Relaxed structures from a DFT study of these cases:
- trichloro(cyclopentadienyl)hafnium adsorbed on a full inhibitor layer of acetic acid (bound by AcOH + NH2* → C2H3O2* + NH3; 4.3 per nm²) on amorphous Si3N4 with 4.3 NH2 and 4.3 NH per nm²
- the reaction [C2H3O2]* + HfCpCl3 → Cl* + [C2H3O2]Hf(C5H5)Cl2 (HfCpCl3 = trichloro(cyclopentadienyl)hafnium) at a full inhibitor layer of acetic acid (bound by AcOH + NH2* → C2H3O2* + NH3; 4.3 per nm²) on amorphous Si3N4 with 4.3 NH2 and 4.3 NH per nm²
- the reaction N-H* + HfCpCl3 → N-Hf(C5H5)Cl2* + HCl (HfCpCl3 = trichloro(cyclopentadienyl)hafnium) at a full inhibitor layer of acetic acid (bound by AcOH + NH2* → C2H3O2* + NH3; 4.3 per nm²) on amorphous Si3N4 with 4.3 NH2 and 4.3 NH per nm²
- trichloro(cyclopentadienyl)hafnium adsorbed on a full inhibitor layer of acetic acid (bound by AcOH + NH2* → C2H3O2* + NH3; 4.3 per nm²), less one molecule per cell, on amorphous Si3N4 with 4.3 NH2 and 4.3 NH per nm²
- the reaction N-H* + HfCpCl3 → N-Hf(C5H5)Cl2* + HCl (HfCpCl3 = trichloro(cyclopentadienyl)hafnium) at a full inhibitor layer of acetic acid (bound by AcOH + NH2* → C2H3O2* + NH3; 4.3 per nm²), less one molecule per cell, on amorphous Si3N4 with 4.3 NH2 and 4.3 NH per nm²
- the reaction [C2H3O2]* + HfCpCl3 → Cl* + [C2H3O2]Hf(C5H5)Cl2 (HfCpCl3 = trichloro(cyclopentadienyl)hafnium) at a full inhibitor layer of acetic acid (bound by AcOH + NH2* → C2H3O2* + NH3; 4.3 per nm²), less one molecule per cell, on amorphous Si3N4 with 4.3 NH2 and 4.3 NH per nm²

They can include metastable forms and reference structures, such as a clean host or a free molecule. Learned potentials proposed many of the starting structures, and made any amorphous part.

A slab (C15Cl3H38HfN41O10Si31), relaxed in r2SCAN+rVV10 with the first 39 atoms held:
139
Lattice="10.7284 0 0 0.5929 10.8538 0 0 0 27.5" pbc="T T F"
H 2.188 4.547 6
H 5.754 2.33 6.18
H 10.494 4.261 6.169
H 3.997 7.335 6.398
H 6.981 8.052 6.417
H 3.483 2.948 6.589
H 6.258 10.457 6.727
H 5.228 4.859 6.786
Si 1.007 4.577 6.898
H 1.956 8.568 7.009
H 10.335 1.802 7.178
N 3.734 6.919 7.282
Si 5.192 1.868 7.478
N 3.711 2.662 7.536
N 8.811 6.255 7.483
H 2.967 10.382 7.474
N 5.474 0.144 7.553
H 8.732 0.884 7.605
H 11.187 8.916 7.608
N 0.959 6.191 7.706
Si 7.428 7.49 7.714
N 8.138 0.096 7.828
Si 4.791 5.75 7.882
Si 2.231 7.385 7.867
N 10.335 8.554 8.019
N 1.193 3.546 8.275
Si 10.277 6.88 8.401
N 3.258 10.443 8.433
Si 10.619 2.415 8.501
N 6.178 6.616 8.522
Si 6.697 0.455 8.707
N 6.376 2.136 8.839
Si 2.889 3.427 8.774
Si 9.291 9.658 8.783
Si 8.696 4.95 8.914
N 7.897 8.588 8.904
N 9.094 3.269 8.985
N 3.942 4.813 9.137
N 2.371 7.853 9.543
Si 2.266 0.797 9.617
N 0.543 1.149 9.574
Si 3.481 9.262 9.635
Si 7.49 3.036 9.839
N 9.796 5.96 9.791
N 7.272 4.744 9.888
N 3.091 2.264 9.99
N 4.977 8.633 10.007
Si 6.632 8.923 10.029
Si 6.417 6.201 10.211
N 7.109 10.531 10.337
N 9.648 10.522 10.308
Si 3.933 5.086 10.833
N 3.418 10.56 10.81
Si 10.522 0.265 10.9
Si 1.968 7.063 11.1
N 7.037 7.591 11.081
N 5.008 6.291 11.237
N 2.296 5.331 11.27
N 7.766 2.49 11.477
Si 10.026 5.745 11.457
Si 8.431 10.311 11.502
Si 3.671 2.454 11.611
N 4.662 3.797 11.643
Si 4.705 7.945 11.628
N 0.963 9.682 11.608
N 0.384 7.043 11.741
N 10.502 4.101 11.821
N 3.035 7.996 12.135
N 4.748 1.261 12.177
N 10.47 1.355 12.29
Si 9.415 2.747 12.276
Si 1.435 4.225 12.318
N 8.974 8.84 12.348
Si 4.375 10.714 12.264
Si 10.65 8.557 12.417
Si 6.447 1.717 12.526
N 2.206 2.693 12.535
N 8.73 6.028 12.541
Si 7.934 7.504 12.501
H 4.898 4.104 12.586
N 5.252 9.285 12.597
Si 2.143 9.365 12.837
N 7.371 0.342 12.86
Si 1.287 1.39 13.204
H 8.503 5.351 13.261
N 2.931 10.84 13.31
H 5.769 9.234 13.461
O 9.04 3.207 13.825
H 8.049 10.81 13.788
O 6.254 2.686 13.878
O 1.341 4.886 13.883
O 7.008 7.685 13.881
N 0.873 8.783 13.858
O 3.554 5.211 14.114
C 2.437 5.224 14.583
H 1.003 8.115 14.604
O 0.755 1.701 14.757
C 6.541 6.802 14.79
O 6.962 5.675 14.881
C 5.774 2.101 15.017
H 4.564 7.487 15.006
O 5.573 0.911 15.089
C 8.942 2.754 15.089
H 9.912 9.914 15.311
O 8.602 1.636 15.38
H 9.712 7.231 15.473
O 2.696 2.399 15.648
C 5.46 7.402 15.628
H 4.965 3.916 15.747
C 1.572 1.99 15.797
H 10.305 4.168 15.873
H 8.627 4.691 15.877
C 2.139 5.596 16.003
H 5.738 8.404 15.955
C 9.326 9.364 16.034
C 5.568 3.086 16.114
C 9.282 3.839 16.063
C 9.238 7.95 16.129
H 1.091 5.843 16.159
H 2.768 6.428 16.314
H 6.534 3.5 16.405
H 5.242 6.758 16.476
H 2.393 4.733 16.624
H 10.646 1.389 17.049
H 5.086 2.596 16.954
C 0.931 1.775 17.134
H 9.177 3.49 17.086
Cl 1.773 9.096 17.074
C 8.559 9.916 17.084
C 8.406 7.634 17.231
H 7.85 0.117 17.278
H 8.158 6.64 17.572
H 1.549 1.075 17.696
H 0.93 2.718 17.685
C 7.996 8.849 17.829
Hf 10.45 8.685 18.134
H 7.379 8.949 18.709
Cl 10.821 6.598 19.133
Cl 10.392 10.228 19.884

A slab (C15Cl3H38HfN41O10Si31), relaxed in r2SCAN+rVV10 with the first 39 atoms held:
139
Lattice="10.7284 0 0 0.5929 10.8538 0 0 0 27.5" pbc="T T F"
H 2.188 4.547 6
H 5.754 2.33 6.18
H 10.494 4.261 6.169
H 3.997 7.335 6.398
H 6.981 8.052 6.417
H 3.483 2.948 6.589
H 6.258 10.457 6.727
H 5.228 4.859 6.786
Si 1.007 4.577 6.898
H 1.956 8.568 7.009
H 10.335 1.802 7.178
N 3.734 6.919 7.282
Si 5.192 1.868 7.478
N 3.711 2.662 7.536
N 8.811 6.255 7.483
H 2.967 10.382 7.474
N 5.474 0.144 7.553
H 8.732 0.884 7.605
H 11.187 8.916 7.608
N 0.959 6.191 7.706
Si 7.428 7.49 7.714
N 8.138 0.096 7.828
Si 4.791 5.75 7.882
Si 2.231 7.385 7.867
N 10.335 8.554 8.019
N 1.193 3.546 8.275
Si 10.277 6.88 8.401
N 3.258 10.443 8.433
Si 10.619 2.415 8.501
N 6.178 6.616 8.522
Si 6.697 0.455 8.707
N 6.376 2.136 8.839
Si 2.889 3.427 8.774
Si 9.291 9.658 8.783
Si 8.696 4.95 8.914
N 7.897 8.588 8.904
N 9.094 3.269 8.985
N 3.942 4.813 9.137
N 2.371 7.853 9.543
Si 2.261 0.794 9.62
N 0.539 1.152 9.592
Si 3.476 9.263 9.64
Si 7.487 3.037 9.843
N 9.803 5.956 9.787
N 7.27 4.744 9.882
N 3.093 2.258 9.981
N 4.971 8.644 10.024
Si 6.628 8.921 10.028
Si 6.414 6.2 10.213
N 7.115 10.528 10.333
N 9.663 10.511 10.311
Si 3.94 5.079 10.831
N 3.396 10.559 10.821
Si 10.517 0.275 10.926
Si 1.978 7.054 11.093
N 7.016 7.594 11.083
N 5.001 6.289 11.23
N 2.301 5.324 11.256
N 7.769 2.496 11.485
Si 10.032 5.749 11.452
Si 8.434 10.29 11.495
Si 3.695 2.443 11.587
N 4.687 3.785 11.62
Si 4.709 7.938 11.642
N 0.395 7.046 11.732
N 0.935 9.715 11.717
N 10.524 4.114 11.837
N 3.026 7.99 12.136
N 4.755 1.241 12.153
N 10.469 1.383 12.315
Si 9.415 2.783 12.289
Si 1.46 4.23 12.324
N 8.964 8.814 12.312
Si 4.37 10.7 12.271
Si 10.624 8.538 12.421
Si 6.458 1.678 12.518
N 2.236 2.683 12.527
N 8.713 6.011 12.495
Si 7.917 7.487 12.502
H 4.949 4.1 12.553
N 5.247 9.275 12.619
N 7.382 0.314 12.853
Si 2.149 9.33 12.891
Si 1.304 1.392 13.176
H 8.537 5.349 13.241
N 2.917 10.831 13.33
H 5.692 9.209 13.525
O 9.01 3.321 13.819
H 8.156 10.787 13.778
O 6.255 2.597 13.911
O 1.458 4.839 13.901
O 7.042 7.656 13.908
N 0.881 8.582 13.919
O 3.683 5.131 14.023
H 1.16 7.618 14.109
O 6.684 5.527 14.51
C 2.617 4.988 14.577
O 0.985 1.919 14.763
C 6.675 6.701 14.791
O 5.311 0.847 14.979
C 5.626 2.014 14.966
C 8.867 2.762 15.035
O 8.912 1.572 15.216
Cl 8.968 9.632 15.614
H 5.246 3.975 15.732
Cl 10.253 6.617 15.718
O 1.067 10.817 15.665
C 0.692 1.163 15.791
H 7.922 4.467 15.892
H 5.628 8.125 15.993
Cl 2.883 8.322 15.982
C 5.394 2.961 16.097
C 8.718 3.761 16.127
C 2.471 4.887 16.06
C 6.305 7.279 16.112
H 9.634 4.348 16.193
H 2.556 3.827 16.307
Hf 11.164 8.816 16.28
H 1.502 5.251 16.391
H 3.278 5.43 16.543
H 7.224 7.664 16.563
H 4.556 2.604 16.69
H 6.28 2.951 16.733
H 5.853 6.517 16.743
H 0.553 2.931 16.971
C 0.737 1.87 17.101
H 8.532 3.246 17.066
H 1.745 1.742 17.51
H 10.756 1.436 17.796
H 8.78 8.482 18.33
H 9.969 10.847 18.304
C 9.84 8.647 18.44
C 10.479 9.905 18.426
C 1.145 9.683 18.526
H 1.925 10.426 18.515
H 10.66 6.589 18.566
C 10.833 7.653 18.559
C 1.358 8.289 18.614
H 2.318 7.804 18.667

A slab (C15Cl3H38HfN41O10Si31), relaxed in r2SCAN+rVV10 with the first 39 atoms held:
139
Lattice="10.7284 0 0 0.5929 10.8538 0 0 0 27.5" pbc="T T F"
H 2.188 4.547 6
H 5.754 2.33 6.18
H 10.494 4.261 6.169
H 3.997 7.335 6.398
H 6.981 8.052 6.417
H 3.483 2.948 6.589
H 6.258 10.457 6.727
H 5.228 4.859 6.786
Si 1.007 4.577 6.898
H 1.956 8.568 7.009
H 10.335 1.802 7.178
N 3.734 6.919 7.282
Si 5.192 1.868 7.478
N 3.711 2.662 7.536
N 8.811 6.255 7.483
H 2.967 10.382 7.474
N 5.474 0.144 7.553
H 8.732 0.884 7.605
H 11.187 8.916 7.608
N 0.959 6.191 7.706
Si 7.428 7.49 7.714
N 8.138 0.096 7.828
Si 4.791 5.75 7.882
Si 2.231 7.385 7.867
N 10.335 8.554 8.019
N 1.193 3.546 8.275
Si 10.277 6.88 8.401
N 3.258 10.443 8.433
Si 10.619 2.415 8.501
N 6.178 6.616 8.522
Si 6.697 0.455 8.707
N 6.376 2.136 8.839
Si 2.889 3.427 8.774
Si 9.291 9.658 8.783
Si 8.696 4.95 8.914
N 7.897 8.588 8.904
N 9.094 3.269 8.985
N 3.942 4.813 9.137
N 2.371 7.853 9.543
Si 2.256 0.792 9.617
N 0.534 1.144 9.589
Si 3.477 9.263 9.641
Si 7.491 3.037 9.842
N 9.803 5.959 9.791
N 7.269 4.743 9.878
N 3.098 2.249 9.968
N 4.97 8.642 10.031
Si 6.629 8.917 10.03
Si 6.415 6.199 10.211
N 7.111 10.527 10.336
N 9.655 10.498 10.32
Si 3.94 5.085 10.828
N 3.39 10.559 10.823
Si 10.514 0.26 10.925
Si 1.972 7.062 11.103
N 7.031 7.586 11.074
N 5.005 6.29 11.237
N 2.305 5.334 11.26
N 7.78 2.5 11.481
Si 10.033 5.746 11.456
Si 8.422 10.281 11.509
Si 3.699 2.442 11.569
N 4.692 3.782 11.597
Si 4.704 7.939 11.651
N 0.925 9.702 11.728
N 10.531 4.115 11.841
N 0.393 7.042 11.76
N 4.754 1.246 12.155
N 3.024 7.991 12.153
N 10.475 1.376 12.306
Si 9.422 2.777 12.292
Si 1.466 4.236 12.321
N 8.952 8.805 12.337
Si 4.37 10.703 12.271
Si 6.457 1.7 12.508
N 2.237 2.69 12.489
H 4.942 4.082 12.537
N 8.708 5.988 12.5
Si 7.911 7.464 12.504
Si 10.618 8.533 12.459
N 5.247 9.278 12.621
N 7.345 0.312 12.855
Si 2.137 9.331 12.903
Si 1.31 1.409 13.15
H 8.637 5.425 13.345
N 2.914 10.833 13.333
H 5.691 9.199 13.525
H 7.604 0.016 13.792
O 6.279 2.7 13.844
O 6.918 7.517 13.839
O 9.11 3.216 13.86
O 1.489 4.826 13.914
O 3.722 5.05 14.033
N 0.875 8.624 13.961
H 1.127 7.683 14.262
C 2.648 4.945 14.59
O 1.097 1.917 14.755
C 6.85 6.726 14.938
C 5.703 2.216 14.973
O 7.468 5.696 15.044
O 5.244 1.1 15.052
C 8.986 2.65 15.083
O 8.491 1.571 15.269
H 4.896 7.283 15.515
Cl 8.809 9.43 15.482
O 0.297 0.095 15.682
C 1.105 1.018 15.72
H 5.442 4.193 15.717
H 10.472 3.94 15.869
C 5.902 7.277 15.943
C 5.723 3.209 16.086
C 2.519 4.946 16.077
Cl 10.543 6.657 16.137
C 9.504 3.54 16.159
H 6.162 8.312 16.169
H 3.11 1.035 16.251
H 8.842 4.402 16.256
Cl 2.745 8.589 16.324
H 1.587 4.508 16.416
H 2.545 5.984 16.418
Hf 11.003 9.013 16.439
H 6.743 3.286 16.462
H 3.38 4.432 16.498
C 2.148 1.219 16.75
H 5.911 6.672 16.846
H 5.074 2.869 16.891
H 2.146 2.258 17.079
H 9.553 2.994 17.1
H 2.039 0.53 17.578
H 8.733 10.499 18.069
C 9.629 9.969 18.348
H 10.556 0.729 18.361
H 8.947 7.858 18.466
C 10.913 10.536 18.48
C 9.744 8.58 18.557
C 11.102 8.288 18.828
C 1.095 9.499 18.787
H 2.159 9.595 18.928
H 0.792 7.308 18.992

A slab (C10H33N41O10Si31), relaxed in r2SCAN+rVV10 with the first 39 atoms held:
125
Lattice="10.7284 0 0 0.5929 10.8538 0 0 0 25" pbc="T T F"
H 2.188 4.547 6
H 5.754 2.33 6.18
H 10.494 4.261 6.169
H 3.997 7.335 6.398
H 6.981 8.052 6.418
H 3.483 2.948 6.589
H 6.258 10.457 6.727
H 5.228 4.859 6.786
Si 1.007 4.577 6.898
H 1.956 8.568 7.009
H 10.335 1.802 7.179
N 3.734 6.919 7.282
Si 5.192 1.868 7.478
N 3.711 2.662 7.536
N 8.811 6.255 7.483
H 2.967 10.382 7.474
N 5.474 0.144 7.553
H 8.732 0.884 7.606
H 11.187 8.916 7.608
N 0.959 6.191 7.706
Si 7.428 7.49 7.714
N 8.138 0.096 7.828
Si 4.791 5.75 7.882
Si 2.231 7.385 7.867
N 10.335 8.554 8.019
N 1.193 3.546 8.275
Si 10.277 6.88 8.401
N 3.258 10.443 8.433
Si 10.619 2.415 8.501
N 6.178 6.616 8.522
Si 6.697 0.455 8.707
N 6.376 2.136 8.839
Si 2.889 3.427 8.774
Si 9.291 9.658 8.783
Si 8.696 4.95 8.914
N 7.897 8.588 8.904
N 9.094 3.269 8.985
N 3.942 4.813 9.137
N 2.371 7.853 9.543
Si 2.261 0.794 9.617
N 0.538 1.143 9.574
Si 3.485 9.26 9.635
Si 7.496 3.037 9.834
N 9.795 5.961 9.788
N 7.268 4.742 9.878
N 3.081 2.265 9.992
N 4.977 8.627 10.017
Si 6.633 8.917 10.034
Si 6.418 6.198 10.212
N 7.102 10.529 10.345
N 9.64 10.511 10.317
Si 3.93 5.093 10.828
N 3.424 10.562 10.807
Si 10.52 0.253 10.902
Si 1.964 7.073 11.104
N 7.05 7.582 11.079
N 5.01 6.289 11.24
N 2.299 5.338 11.276
Si 10.029 5.747 11.448
N 7.781 2.498 11.469
Si 8.418 10.299 11.517
Si 3.662 2.456 11.608
N 4.654 3.799 11.634
Si 4.699 7.941 11.64
N 0.971 9.67 11.602
N 11.108 7.048 11.745
N 10.509 4.102 11.808
N 3.033 7.994 12.146
N 4.747 1.269 12.175
N 10.47 1.352 12.287
Si 9.426 2.756 12.271
Si 1.436 4.227 12.312
Si 4.381 10.711 12.258
Si 10.645 8.564 12.431
N 8.968 8.835 12.363
Si 6.446 1.722 12.49
N 8.705 5.989 12.509
Si 7.94 7.486 12.5
N 2.209 2.698 12.551
H 4.913 4.107 12.568
N 5.257 9.282 12.598
N 7.293 0.307 12.868
Si 2.139 9.366 12.853
Si 1.283 1.382 13.213
N 2.941 10.839 13.31
H 8.746 5.471 13.38
H 5.775 9.228 13.461
H 7.75 0.22 13.77
O 6.317 2.771 13.797
O 9.118 3.182 13.853
O 1.302 4.943 13.853
O 6.958 7.568 13.859
N 0.856 8.82 13.86
O 3.501 5.192 14.228
C 2.345 5.348 14.574
H 0.87 8.327 14.736
O 0.907 1.781 14.766
C 5.768 2.363 14.968
O 5.347 1.245 15.142
C 9.022 2.565 15.055
C 7.062 6.957 15.055
O 8.58 1.456 15.205
O 8.015 6.284 15.371
H 4.994 6.746 15.41
H 4.896 4.131 15.704
C 1.282 1.13 15.919
H 10.5 3.798 15.931
H 6.633 4.063 15.943
C 1.958 6.006 15.867
H 2.445 6.98 15.932
C 5.857 7.207 15.901
C 5.722 3.467 15.975
H 0.88 6.113 15.964
H 5.665 8.279 15.973
O 0.821 0.075 16.236
H 3.273 1.732 16.195
C 9.492 3.454 16.162
H 8.866 4.346 16.215
C 2.308 1.902 16.685
H 2.098 2.97 16.651
H 2.341 5.408 16.697
H 5.996 6.78 16.891
H 5.559 3.056 16.968
H 9.471 2.912 17.104
H 2.364 1.545 17.71

A slab (C10H33N41O10Si31), relaxed in r2SCAN+rVV10 with the first 39 atoms held:
125
Lattice="10.7284 0 0 0.5929 10.8538 0 0 0 25" pbc="T T F"
H 2.188 4.547 6
H 5.754 2.33 6.18
H 10.494 4.261 6.169
H 3.997 7.335 6.398
H 6.981 8.052 6.418
H 3.483 2.948 6.589
H 6.258 10.457 6.727
H 5.228 4.859 6.786
Si 1.007 4.577 6.898
H 1.956 8.568 7.009
H 10.335 1.802 7.179
N 3.734 6.919 7.282
Si 5.192 1.868 7.478
N 3.711 2.662 7.536
N 8.811 6.255 7.483
H 2.967 10.382 7.474
N 5.474 0.144 7.553
H 8.732 0.884 7.606
H 11.187 8.916 7.608
N 0.959 6.191 7.706
Si 7.428 7.49 7.714
N 8.138 0.096 7.828
Si 4.791 5.75 7.882
Si 2.231 7.385 7.867
N 10.335 8.554 8.019
N 1.193 3.546 8.275
Si 10.277 6.88 8.401
N 3.258 10.443 8.433
Si 10.619 2.415 8.501
N 6.178 6.616 8.522
Si 6.697 0.455 8.707
N 6.376 2.136 8.839
Si 2.889 3.427 8.774
Si 9.291 9.658 8.783
Si 8.696 4.95 8.914
N 7.897 8.588 8.904
N 9.094 3.269 8.985
N 3.942 4.813 9.137
N 2.371 7.853 9.543
Si 2.261 0.794 9.618
N 0.538 1.143 9.574
Si 3.485 9.26 9.635
Si 7.496 3.037 9.834
N 9.795 5.961 9.788
N 7.268 4.742 9.878
N 3.08 2.265 9.992
N 4.977 8.627 10.016
Si 6.633 8.917 10.034
Si 6.418 6.198 10.212
N 7.101 10.53 10.345
N 9.64 10.512 10.316
Si 3.93 5.093 10.828
N 3.425 10.561 10.807
Si 10.519 0.254 10.901
Si 1.963 7.073 11.105
N 7.049 7.582 11.078
N 5.01 6.29 11.24
N 2.299 5.338 11.276
Si 10.028 5.747 11.448
N 7.781 2.498 11.469
Si 8.417 10.301 11.516
Si 3.662 2.455 11.608
N 4.654 3.798 11.633
Si 4.698 7.941 11.64
N 0.972 9.669 11.597
N 11.108 7.048 11.746
N 10.509 4.102 11.809
N 3.032 7.994 12.148
N 4.747 1.269 12.175
N 10.47 1.352 12.287
Si 9.425 2.756 12.271
Si 1.436 4.227 12.313
Si 4.382 10.71 12.258
Si 10.644 8.565 12.427
N 8.968 8.836 12.359
Si 6.446 1.723 12.491
N 8.704 5.99 12.509
Si 7.941 7.487 12.498
N 2.209 2.698 12.553
H 4.913 4.105 12.567
N 5.259 9.281 12.598
N 7.295 0.308 12.868
Si 2.137 9.367 12.852
Si 1.282 1.381 13.213
N 2.942 10.838 13.308
H 8.739 5.474 13.382
H 5.756 9.219 13.472
H 7.748 0.217 13.771
O 6.317 2.772 13.797
O 9.115 3.181 13.852
O 1.305 4.945 13.855
O 6.968 7.576 13.864
N 0.851 8.827 13.858
O 3.508 5.168 14.219
C 2.356 5.338 14.571
H 0.852 8.357 14.746
O 0.905 1.774 14.768
C 5.769 2.364 14.969
O 5.347 1.246 15.143
C 9.029 2.568 15.057
C 7.062 6.951 15.053
O 8.579 1.463 15.215
O 8 6.253 15.36
H 4.976 6.868 15.385
H 4.921 4.15 15.69
C 1.289 1.12 15.917
H 10.51 3.827 15.891
C 1.987 6.01 15.862
H 2.419 7.013 15.872
C 5.867 7.228 15.907
C 5.728 3.468 15.975
H 6.651 4.047 15.956
H 0.91 6.068 16.002
H 5.758 8.306 16.046
O 0.843 0.056 16.227
H 3.265 1.78 16.179
C 9.52 3.457 16.155
H 8.873 4.331 16.24
C 2.303 1.903 16.688
H 2.056 2.964 16.689
H 2.442 5.466 16.691
H 5.968 6.734 16.869
H 5.542 3.06 16.965
H 9.544 2.905 17.092
H 2.387 1.518 17.701

A slab (C15Cl3H38HfN41O10Si31), relaxed in r2SCAN+rVV10 with the first 39 atoms held:
139
Lattice="10.7284 0 0 0.5929 10.8538 0 0 0 27.5" pbc="T T F"
H 2.188 4.547 6
H 5.754 2.33 6.18
H 10.494 4.261 6.169
H 3.997 7.335 6.398
H 6.981 8.052 6.417
H 3.483 2.948 6.589
H 6.258 10.457 6.727
H 5.228 4.859 6.786
Si 1.007 4.577 6.898
H 1.956 8.568 7.009
H 10.335 1.802 7.178
N 3.734 6.919 7.282
Si 5.192 1.868 7.478
N 3.711 2.662 7.536
N 8.811 6.255 7.483
H 2.967 10.382 7.474
N 5.474 0.144 7.553
H 8.732 0.884 7.605
H 11.187 8.916 7.608
N 0.959 6.191 7.706
Si 7.428 7.49 7.714
N 8.138 0.096 7.828
Si 4.791 5.75 7.882
Si 2.231 7.385 7.867
N 10.335 8.554 8.019
N 1.193 3.546 8.275
Si 10.277 6.88 8.401
N 3.258 10.443 8.433
Si 10.619 2.415 8.501
N 6.178 6.616 8.522
Si 6.697 0.455 8.707
N 6.376 2.136 8.839
Si 2.889 3.427 8.774
Si 9.291 9.658 8.783
Si 8.696 4.95 8.914
N 7.897 8.588 8.904
N 9.094 3.269 8.985
N 3.942 4.813 9.137
N 2.371 7.853 9.543
Si 2.267 0.8 9.614
N 0.546 1.158 9.59
Si 3.474 9.266 9.646
Si 7.489 3.037 9.833
N 9.803 5.962 9.791
N 7.267 4.742 9.878
N 3.101 2.267 9.984
N 4.977 8.653 10.024
Si 6.635 8.923 10.035
Si 6.417 6.203 10.214
N 7.125 10.53 10.342
N 9.666 10.514 10.303
Si 3.931 5.094 10.826
N 3.417 10.575 10.808
Si 10.539 0.238 10.915
Si 1.958 7.089 11.117
N 7.03 7.59 11.082
N 4.995 6.3 11.22
N 2.297 5.334 11.284
N 7.763 2.479 11.469
Si 10.018 5.764 11.457
Si 8.457 10.281 11.5
Si 3.704 2.439 11.589
N 4.656 3.807 11.646
Si 4.698 7.95 11.635
N 0.972 9.668 11.645
N 10.5 4.103 11.814
N 0.388 7.036 11.795
N 3.032 8.021 12.128
N 4.765 1.24 12.156
Si 1.432 4.183 12.244
N 10.474 1.362 12.309
Si 9.408 2.753 12.272
N 8.978 8.813 12.328
Si 4.371 10.695 12.259
Si 6.473 1.659 12.5
N 2.229 2.671 12.511
H 5.046 4.108 12.535
N 8.659 5.978 12.471
Si 7.925 7.493 12.506
Si 10.653 8.559 12.505
N 5.276 9.278 12.611
N 7.432 0.33 12.863
Si 2.124 9.339 12.933
Si 1.301 1.375 13.181
H 8.651 5.388 13.292
N 2.935 10.843 13.316
H 5.595 9.197 13.568
O 8.975 3.322 13.786
H 8.113 10.749 13.775
O 6.22 2.607 13.883
O 1.391 4.632 13.93
N 0.862 8.754 13.948
O 7.128 7.669 13.963
O 3.061 6.033 14.093
O 6.012 5.759 14.323
C 2.22 5.263 14.651
H 3.366 6.806 14.717
O 0.966 1.911 14.761
C 6.519 6.773 14.754
C 5.582 1.994 14.913
O 5.459 0.796 14.991
C 8.729 2.799 15.002
O 8.92 1.641 15.267
Cl 10.167 6.571 15.416
H 5.06 3.978 15.59
H 7.405 4.367 15.56
Cl 3.324 8.378 15.657
C 0.653 1.184 15.811
Cl 9.059 9.676 15.773
O 1.205 10.818 15.774
C 5.023 2.944 15.928
C 8.249 3.818 15.979
Hf 0.53 8.723 16.013
H 4.003 2.621 16.135
C 2.228 5.014 16.109
H 2.323 3.937 16.246
H 9.039 4.55 16.157
C 6.566 7.175 16.19
H 6.219 8.203 16.303
H 1.271 5.324 16.526
H 7.613 7.158 16.503
H 3.048 5.537 16.591
H 5.965 6.5 16.794
H 5.583 2.837 16.858
H 0.309 3.016 16.869
H 7.975 3.327 16.909
C 0.441 1.957 17.071
H 10.29 1.562 17.572
H 1.304 1.808 17.724
H 2.544 7.306 18.067
H 10.778 6.298 18.21
C 1.63 7.864 18.177
H 2.373 9.957 18.23
C 11.055 7.339 18.268
C 1.539 9.274 18.277
C 10.157 8.413 18.419
C 10.905 9.605 18.439
H 9.081 8.344 18.456
H 10.486 10.595 18.514
